Relaxed structures from a DFT study of S on Mo's site at the 1/2⟨111⟩ edge dislocation in Mo (Im-3m)

They can include metastable forms and reference structures, such as a clean host or a free molecule. Learned potentials proposed many of the starting structures, and made any amorphous part.

The defect in the dipole's cell (Mo608S), relaxed in PBEsol with the first 428 atoms held:
609
Lattice="39.4671 0 0 0.48 30.9928 -2.5555 0 0 7.6665" pbc="T T T"
Mo 0.737 15.525 -1.279
Mo 19.166 15.548 -1.276
Mo 3.352 15.666 -1.283
Mo 16.553 15.688 -1.271
Mo 5.978 15.79 -1.285
Mo 13.926 15.808 -1.269
Mo 8.623 15.868 -1.281
Mo 11.278 15.875 -1.274
Mo 3.249 20.169 -1.292
Mo 16.651 20.191 -1.264
Mo 5.921 20.255 -1.288
Mo 8.605 20.305 -1.281
Mo 11.294 20.31 -1.274
Mo 13.979 20.27 -1.267
Mo 3.116 24.606 -1.279
Mo 16.776 24.633 -1.279
Mo 5.853 24.684 -1.278
Mo 8.585 24.732 -1.278
Mo 11.314 24.739 -1.277
Mo 14.043 24.704 -1.277
Mo 39.632 28.833 -1.274
Mo 19.711 28.874 -1.284
Mo 2.982 28.958 -1.275
Mo 16.897 29.002 -1.282
Mo 5.782 29.067 -1.276
Mo 8.563 29.141 -1.276
Mo 14.105 29.103 -1.283
Mo 11.332 29.156 -1.281
Mo 7.921 9.15 -0.061
Mo 0.536 0.027 -0.001
Mo 17.433 0.123 -0.001
Mo 3.369 0.162 -0.002
Mo 6.193 0.287 -0.003
Mo 14.602 0.259 -0.001
Mo 8.998 0.365 -0.001
Mo 11.792 0.355 -0.001
Mo 26 4.092 0.002
Mo 28.751 4.053 -0.001
Mo 31.499 4.063 -0.003
Mo 34.255 4.121 -0.004
Mo 23.237 4.174 0.003
Mo 37.024 4.211 -0.005
Mo 0.342 4.321 -0.009
Mo 20.457 4.281 0.006
Mo 3.151 4.448 -0.015
Mo 17.654 4.41 0.012
Mo 6.005 4.602 -0.018
Mo 14.806 4.567 0.015
Mo 11.882 4.737 0
Mo 8.942 4.756 -0.001
Mo 26.061 8.509 -0.007
Mo 28.769 8.474 -0.003
Mo 31.477 8.481 0.001
Mo 34.185 8.527 0.005
Mo 23.36 8.578 -0.009
Mo 36.887 8.604 0.007
Mo 20.668 8.673 -0.008
Mo 39.581 8.703 0.005
Mo 2.783 8.817 0
Mo 17.996 8.785 -0.003
Mo 15.368 8.926 0.015
Mo 5.402 8.957 -0.021
Mo 10.372 9.237 0.008
Mo 36.768 13.08 0.011
Mo 20.845 13.179 -0.012
Mo 39.395 13.207 0.009
Mo 2.541 13.349 0.006
Mo 18.233 13.32 -0.008
Mo 5.145 13.5 0.004
Mo 15.631 13.474 -0.004
Mo 7.76 13.626 0.002
Mo 13.021 13.609 -0.001
Mo 10.391 13.67 0
Mo 2.426 17.883 -0.013
Mo 18.353 17.864 0.012
Mo 5.066 17.995 -0.012
Mo 15.719 17.981 0.014
Mo 7.724 18.072 -0.007
Mo 10.396 18.096 0.002
Mo 13.065 18.064 0.01
Mo 2.286 22.367 -0.008
Mo 15.813 22.448 0.007
Mo 18.508 22.36 0.006
Mo 4.986 22.452 -0.007
Mo 7.693 22.509 -0.004
Mo 10.401 22.529 0.001
Mo 13.109 22.507 0.004
Mo 2.124 26.756 0.004
Mo 18.688 26.756 -0.007
Mo 4.898 26.854 0.002
Mo 7.657 26.924 0.001
Mo 10.407 26.95 0
Mo 13.156 26.926 -0.003
Mo 15.914 26.857 -0.004
Mo 35.763 30.797 -0.001
Mo 21.696 30.924 -0.001
Mo 38.594 30.931 -0.001
Mo 12.836 9.119 0.058
Mo 4.847 6.682 1.25
Mo 7.726 6.818 1.226
Mo 30.587 1.847 1.276
Mo 25.041 1.926 1.281
Mo 27.819 1.855 1.279
Mo 33.362 1.905 1.274
Mo 22.242 2.038 1.281
Mo 36.157 2.006 1.274
Mo 38.969 2.127 1.272
Mo 19.421 2.17 1.283
Mo 2.33 2.26 1.269
Mo 16.58 2.319 1.285
Mo 5.179 2.408 1.269
Mo 8.033 2.543 1.271
Mo 13.721 2.477 1.281
Mo 10.875 2.571 1.279
Mo 25.12 6.316 1.276
Mo 27.85 6.268 1.276
Mo 30.578 6.262 1.276
Mo 33.309 6.298 1.277
Mo 22.385 6.396 1.278
Mo 36.044 6.367 1.277
Mo 19.643 6.496 1.283
Mo 38.785 6.46 1.275
Mo 2.066 6.567 1.267
Mo 16.886 6.612 1.296
Mo 14.068 6.742 1.31
Mo 11.056 6.852 1.3
Mo 27.882 10.699 1.27
Mo 30.571 10.69 1.277
Mo 33.258 10.725 1.284
Mo 22.534 10.842 1.262
Mo 25.2 10.752 1.264
Mo 35.934 10.801 1.29
Mo 38.594 10.906 1.29
Mo 1.764 11.03 1.288
Mo 19.887 10.957 1.265
Mo 17.268 11.093 1.27
Mo 4.369 11.178 1.281
Mo 14.681 11.264 1.281
Mo 6.945 11.353 1.271
Mo 12.107 11.42 1.286
Mo 9.524 11.462 1.274
Mo 20.036 15.499 1.276
Mo 1.608 15.573 1.275
Mo 17.425 15.642 1.284
Mo 4.225 15.71 1.271
Mo 6.857 15.822 1.271
Mo 14.804 15.772 1.287
Mo 9.509 15.879 1.276
Mo 12.163 15.86 1.284
Mo 1.477 20.097 1.264
Mo 4.138 20.201 1.263
Mo 14.872 20.248 1.29
Mo 17.538 20.157 1.291
Mo 6.814 20.276 1.27
Mo 9.502 20.311 1.276
Mo 12.19 20.302 1.284
Mo 1.288 24.542 1.279
Mo 4.029 24.635 1.277
Mo 17.689 24.604 1.276
Mo 6.765 24.704 1.276
Mo 9.495 24.739 1.278
Mo 12.223 24.732 1.278
Mo 14.953 24.684 1.278
Mo 20.653 28.828 1.27
Mo 1.106 28.876 1.282
Mo 3.917 28.997 1.28
Mo 17.833 28.961 1.272
Mo 6.712 29.097 1.28
Mo 12.255 29.145 1.275
Mo 15.033 29.074 1.272
Mo 9.486 29.154 1.278
Mo 37.95 4.246 2.55
Mo 1.275 4.361 2.545
Mo 4.096 4.495 2.539
Mo 6.971 4.659 2.537
Mo 26.964 8.493 2.55
Mo 21.564 8.639 2.547
Mo 24.26 8.552 2.547
Mo 6.254 9.014 2.521
Mo 8.748 9.203 2.507
Mo 21.718 13.135 2.542
Mo 19.102 13.271 2.546
Mo 0.676 17.796 2.544
Mo 3.303 17.923 2.542
Mo 5.95 18.025 2.544
Mo 3.185 22.398 2.547
Mo 5.887 22.475 2.549
Mo 19.617 26.718 2.547
Mo 1.48 0.072 2.554
Mo 18.378 0.075 2.554
Mo 4.312 0.206 2.554
Mo 15.544 0.216 2.554
Mo 7.13 0.321 2.553
Mo 12.727 0.331 2.556
Mo 9.93 0.373 2.554
Mo 24.16 4.143 2.558
Mo 26.917 4.074 2.557
Mo 29.666 4.051 2.554
Mo 32.417 4.078 2.552
Mo 35.176 4.148 2.552
Mo 21.386 4.243 2.561
Mo 18.592 4.365 2.566
Mo 15.761 4.51 2.57
Mo 12.871 4.684 2.567
Mo 9.923 4.78 2.555
Mo 29.671 8.472 2.554
Mo 32.38 8.492 2.558
Mo 35.087 8.55 2.561
Mo 37.787 8.635 2.562
Mo 1.008 8.739 2.56
Mo 18.882 8.746 2.551
Mo 3.665 8.86 2.552
Mo 16.235 8.876 2.562
Mo 13.665 9.045 2.599
Mo 11.18 9.222 2.593
Mo 37.646 13.12 2.566
Mo 0.801 13.253 2.564
Mo 3.409 13.399 2.561
Mo 16.498 13.422 2.551
Mo 6.015 13.547 2.559
Mo 13.892 13.569 2.553
Mo 8.635 13.652 2.557
Mo 11.269 13.661 2.556
Mo 19.227 17.82 2.566
Mo 16.6 17.945 2.569
Mo 13.952 18.041 2.567
Mo 8.614 18.086 2.55
Mo 11.287 18.092 2.56
Mo 16.712 22.421 2.562
Mo 8.596 22.52 2.553
Mo 11.304 22.526 2.557
Mo 14.012 22.491 2.56
Mo 39.732 26.682 2.562
Mo 3.05 26.791 2.558
Mo 16.837 26.826 2.55
Mo 5.819 26.882 2.557
Mo 8.574 26.938 2.556
Mo 11.323 26.948 2.554
Mo 14.074 26.907 2.552
Mo 36.706 30.841 2.555
Mo 22.642 30.876 2.555
Mo 39.539 30.976 2.555
Mo 28.742 1.844 3.833
Mo 25.969 1.896 3.836
Mo 31.511 1.86 3.83
Mo 34.292 1.935 3.829
Mo 23.177 1.997 3.836
Mo 37.092 2.045 3.829
Mo 20.364 2.124 3.837
Mo 0.443 2.17 3.827
Mo 3.277 2.308 3.824
Mo 17.53 2.267 3.84
Mo 14.674 2.425 3.839
Mo 6.132 2.458 3.825
Mo 8.98 2.568 3.826
Mo 11.822 2.555 3.837
Mo 26.031 6.296 3.831
Mo 28.759 6.262 3.831
Mo 31.488 6.269 3.831
Mo 34.22 6.318 3.832
Mo 23.297 6.366 3.832
Mo 36.957 6.397 3.832
Mo 0.233 6.494 3.828
Mo 20.558 6.461 3.835
Mo 2.987 6.605 3.816
Mo 17.809 6.572 3.845
Mo 5.788 6.724 3.801
Mo 8.73 6.847 3.791
Mo 26.093 10.73 3.821
Mo 28.778 10.691 3.827
Mo 31.467 10.697 3.834
Mo 34.152 10.747 3.842
Mo 23.421 10.809 3.817
Mo 36.823 10.834 3.845
Mo 20.767 10.916 3.819
Mo 39.476 10.945 3.845
Mo 18.138 11.045 3.824
Mo 2.636 11.076 3.842
Mo 5.231 11.236 3.833
Mo 15.54 11.203 3.832
Mo 7.805 11.399 3.826
Mo 12.967 11.376 3.841
Mo 10.387 11.468 3.835
Mo 39.334 15.478 3.833
Mo 2.48 15.62 3.828
Mo 18.296 15.595 3.837
Mo 15.679 15.732 3.841
Mo 5.101 15.752 3.825
Mo 7.739 15.848 3.828
Mo 13.045 15.837 3.841
Mo 10.394 15.881 3.835
Mo 2.362 20.134 3.819
Mo 18.423 20.121 3.846
Mo 5.028 20.23 3.821
Mo 15.762 20.221 3.846
Mo 7.709 20.293 3.827
Mo 10.398 20.313 3.834
Mo 13.085 20.288 3.841
Mo 2.202 24.575 3.833
Mo 18.602 24.572 3.83
Mo 4.942 24.661 3.832
Mo 7.675 24.72 3.832
Mo 10.405 24.741 3.833
Mo 13.133 24.72 3.833
Mo 15.864 24.66 3.832
Mo 38.689 28.789 3.839
Mo 2.045 28.918 3.836
Mo 18.771 28.919 3.827
Mo 4.851 29.034 3.835
Mo 15.964 29.04 3.828
Mo 7.638 29.122 3.835
Mo 13.179 29.128 3.829
Mo 10.409 29.159 3.832
Mo 15.018 6.695 3.86
Mo 12.106 6.833 3.881
Mo 19.324 0.027 5.11
Mo 2.425 0.117 5.11
Mo 5.254 0.248 5.109
Mo 16.488 0.17 5.109
Mo 8.065 0.348 5.109
Mo 13.663 0.298 5.111
Mo 10.86 0.369 5.109
Mo 25.081 4.116 5.113
Mo 27.834 4.061 5.111
Mo 30.582 4.054 5.108
Mo 33.335 4.097 5.107
Mo 22.313 4.207 5.115
Mo 36.099 4.179 5.106
Mo 19.526 4.322 5.119
Mo 38.878 4.283 5.103
Mo 2.211 4.403 5.099
Mo 5.047 4.546 5.093
Mo 16.71 4.458 5.126
Mo 13.843 4.626 5.127
Mo 7.948 4.712 5.099
Mo 10.895 4.772 5.108
Mo 25.16 8.528 5.103
Mo 27.866 8.482 5.106
Mo 30.574 8.474 5.11
Mo 33.283 8.508 5.114
Mo 22.462 8.607 5.102
Mo 35.988 8.576 5.117
Mo 19.774 8.708 5.104
Mo 38.685 8.668 5.117
Mo 1.898 8.776 5.114
Mo 17.114 8.829 5.112
Mo 4.54 8.907 5.101
Mo 14.512 8.981 5.139
Mo 7.095 9.082 5.061
Mo 9.574 9.234 5.087
Mo 22.594 13.093 5.096
Mo 19.972 13.224 5.099
Mo 38.521 13.163 5.121
Mo 1.672 13.3 5.119
Mo 4.277 13.45 5.115
Mo 17.365 13.37 5.104
Mo 14.762 13.523 5.107
Mo 6.886 13.59 5.114
Mo 12.146 13.64 5.111
Mo 9.513 13.667 5.112
Mo 1.55 17.84 5.099
Mo 17.478 17.906 5.124
Mo 4.184 17.96 5.098
Mo 14.837 18.013 5.123
Mo 6.836 18.051 5.101
Mo 9.504 18.094 5.109
Mo 12.177 18.081 5.118
Mo 1.388 22.334 5.103
Mo 4.085 22.426 5.103
Mo 17.611 22.392 5.118
Mo 6.79 22.494 5.105
Mo 9.499 22.527 5.11
Mo 12.207 22.519 5.113
Mo 14.913 22.471 5.117
Mo 1.196 26.72 5.116
Mo 3.974 26.824 5.113
Mo 17.761 26.792 5.105
Mo 6.739 26.905 5.112
Mo 9.491 26.947 5.111
Mo 12.239 26.94 5.108
Mo 14.993 26.884 5.107
Mo 23.587 30.829 5.11
Mo 37.65 30.886 5.111
Mo 20.75 30.972 5.11
Mo 12.011 9.179 5.168
Mo 6.746 6.771 6.35
Mo 29.665 1.842 6.388
Mo 26.895 1.872 6.391
Mo 32.435 1.88 6.385
Mo 24.11 1.959 6.391
Mo 35.223 1.969 6.385
Mo 21.304 2.08 6.392
Mo 38.03 2.085 6.383
Mo 1.385 2.214 6.382
Mo 18.477 2.218 6.394
Mo 4.227 2.357 6.38
Mo 15.628 2.372 6.396
Mo 7.084 2.505 6.384
Mo 12.77 2.521 6.391
Mo 9.927 2.575 6.386
Mo 24.209 6.34 6.387
Mo 26.94 6.28 6.386
Mo 29.668 6.26 6.387
Mo 32.398 6.281 6.387
Mo 35.132 6.341 6.387
Mo 21.472 6.427 6.389
Mo 37.871 6.428 6.387
Mo 1.149 6.53 6.381
Mo 18.727 6.533 6.397
Mo 3.913 6.644 6.367
Mo 15.956 6.653 6.412
Mo 13.098 6.794 6.433
Mo 9.837 6.851 6.375
Mo 26.987 10.712 6.378
Mo 29.674 10.688 6.385
Mo 32.363 10.709 6.392
Mo 24.31 10.779 6.374
Mo 35.044 10.772 6.399
Mo 21.649 10.878 6.373
Mo 37.71 10.868 6.401
Mo 0.888 10.987 6.401
Mo 19.011 11 6.377
Mo 3.505 11.125 6.396
Mo 16.403 11.146 6.383
Mo 6.089 11.297 6.385
Mo 13.826 11.325 6.396
Mo 8.665 11.438 6.381
Mo 11.248 11.452 6.396
Mo 29.682 19.518 -1.276
Mo 27.108 19.622 -1.29
Mo 32.26 19.606 -1.262
Mo 24.539 19.798 -1.283
Mo 34.832 19.77 -1.27
Mo 37.427 19.931 -1.284
Mo 21.942 19.957 -1.272
Mo 0.593 20.059 -1.291
Mo 19.308 20.084 -1.266
Mo 27.984 24.16 -1.317
Mo 31.337 24.151 -1.255
Mo 25.07 24.297 -1.305
Mo 34.275 24.272 -1.254
Mo 22.273 24.425 -1.296
Mo 37.079 24.396 -1.26
Mo 19.518 24.536 -1.283
Mo 39.838 24.507 -1.275
Mo 28.256 28.444 -1.285
Mo 31.093 28.434 -1.28
Mo 33.939 28.541 -1.276
Mo 25.401 28.574 -1.286
Mo 22.548 28.729 -1.286
Mo 36.795 28.693 -1.272
Mo 26.417 21.936 -0.052
Mo 28.786 12.907 -0.005
Mo 31.459 12.916 0.003
Mo 26.12 12.96 -0.014
Mo 34.124 12.975 0.011
Mo 23.472 13.055 -0.015
Mo 28.8 17.325 -0.007
Mo 26.186 17.433 -0.004
Mo 31.427 17.364 0.013
Mo 34.05 17.46 0
Mo 23.581 17.584 0.004
Mo 36.658 17.609 -0.003
Mo 20.972 17.73 0.008
Mo 39.268 17.752 -0.01
Mo 28.887 21.768 -0.021
Mo 31.301 21.778 0.042
Mo 23.854 22.126 -0.012
Mo 36.389 22.144 0.009
Mo 21.199 22.253 0.001
Mo 39.058 22.263 -0.004
Mo 30.163 26.217 -0.007
Mo 27.209 26.317 -0.02
Mo 33.1 26.344 0.008
Mo 24.322 26.483 -0.016
Mo 35.972 26.504 0.013
Mo 21.485 26.632 -0.014
Mo 38.798 26.64 0.008
Mo 30.146 30.628 -0.003
Mo 27.348 30.669 -0.003
Mo 32.944 30.68 0
Mo 24.531 30.783 -0.002
Mo 33.788 21.99 0.058
Mo 26.023 24.235 1.247
Mo 28.991 24.181 1.247
Mo 27.908 15.136 1.272
Mo 30.564 15.122 1.28
Mo 25.267 15.229 1.268
Mo 33.212 15.186 1.283
Mo 35.845 15.296 1.285
Mo 22.647 15.359 1.271
Mo 38.462 15.432 1.279
Mo 27.976 19.543 1.267
Mo 30.537 19.534 1.293
Mo 25.408 19.748 1.275
Mo 33.109 19.657 1.297
Mo 35.686 19.832 1.28
Mo 22.815 19.911 1.281
Mo 20.19 20.045 1.289
Mo 38.302 19.976 1.269
Mo 32.372 24.171 1.313
Mo 35.218 24.317 1.307
Mo 23.194 24.384 1.255
Mo 38.002 24.434 1.288
Mo 20.437 24.501 1.27
Mo 29.2 28.428 1.27
Mo 26.354 28.523 1.27
Mo 32.043 28.458 1.278
Mo 34.894 28.593 1.283
Mo 23.496 28.678 1.269
Mo 37.743 28.741 1.283
S 29.727 22.123 2.349
Mo 27.005 12.936 2.545
Mo 24.353 13.021 2.54
Mo 37.527 17.658 2.55
Mo 27.397 21.884 2.482
Mo 24.74 22.071 2.532
Mo 31.137 26.24 2.546
Mo 25.276 26.428 2.534
Mo 22.425 26.586 2.54
Mo 29.677 12.904 2.553
Mo 32.349 12.931 2.562
Mo 35.006 13.01 2.567
Mo 29.681 17.321 2.556
Mo 27.05 17.381 2.555
Mo 32.313 17.369 2.558
Mo 24.445 17.531 2.557
Mo 34.923 17.509 2.555
Mo 21.842 17.683 2.561
Mo 32.019 21.843 2.649
Mo 34.642 22.045 2.585
Mo 22.094 22.215 2.553
Mo 37.272 22.188 2.557
Mo 0.486 22.3 2.55
Mo 19.41 22.327 2.56
Mo 28.191 26.271 2.556
Mo 34.063 26.397 2.573
Mo 36.92 26.554 2.568
Mo 28.283 30.645 2.553
Mo 31.075 30.635 2.554
Mo 25.473 30.739 2.554
Mo 33.881 30.714 2.555
Mo 28.794 15.124 3.829
Mo 31.45 15.131 3.837
Mo 26.149 15.197 3.827
Mo 34.095 15.215 3.841
Mo 23.519 15.313 3.825
Mo 36.719 15.339 3.838
Mo 20.907 15.453 3.83
Mo 28.832 19.552 3.813
Mo 26.264 19.684 3.816
Mo 33.964 19.718 3.84
Mo 23.685 19.86 3.832
Mo 36.556 19.884 3.83
Mo 21.067 20.002 3.841
Mo 39.179 20.019 3.821
Mo 30.268 24.106 3.788
Mo 26.976 24.196 3.793
Mo 24.129 24.341 3.803
Mo 21.352 24.463 3.821
Mo 38.919 24.472 3.839
Mo 30.149 28.421 3.832
Mo 27.304 28.478 3.829
Mo 32.989 28.495 3.834
Mo 24.449 28.624 3.824
Mo 35.847 28.644 3.839
Mo 21.6 28.779 3.825
Mo 31.385 19.542 3.854
Mo 33.316 24.206 3.865
Mo 36.157 24.358 3.855
Mo 27.895 12.92 5.103
Mo 30.567 12.905 5.111
Mo 25.233 12.985 5.096
Mo 33.236 12.952 5.121
Mo 35.888 13.043 5.122
Mo 30.562 17.323 5.116
Mo 27.934 17.376 5.096
Mo 33.179 17.416 5.115
Mo 25.314 17.48 5.111
Mo 22.711 17.633 5.114
Mo 35.787 17.56 5.107
Mo 38.397 17.705 5.103
Mo 20.102 17.777 5.12
Mo 28.082 21.798 5.07
Mo 30.487 21.77 5.129
Mo 25.59 22.02 5.058
Mo 35.511 22.098 5.124
Mo 22.978 22.172 5.101
Mo 38.166 22.227 5.109
Mo 20.305 22.29 5.114
Mo 29.178 26.214 5.101
Mo 32.112 26.276 5.109
Mo 26.236 26.371 5.095
Mo 23.371 26.536 5.094
Mo 35.02 26.451 5.122
Mo 37.861 26.599 5.123
Mo 20.55 26.675 5.1
Mo 29.214 30.631 5.109
Mo 26.412 30.7 5.109
Mo 32.008 30.653 5.11
Mo 34.82 30.754 5.111
Mo 32.953 21.906 5.177
Mo 29.678 15.125 6.387
Mo 32.335 15.148 6.394
Mo 27.024 15.158 6.381
Mo 24.392 15.27 6.378
Mo 34.971 15.253 6.397
Mo 21.777 15.406 6.384
Mo 37.59 15.386 6.392
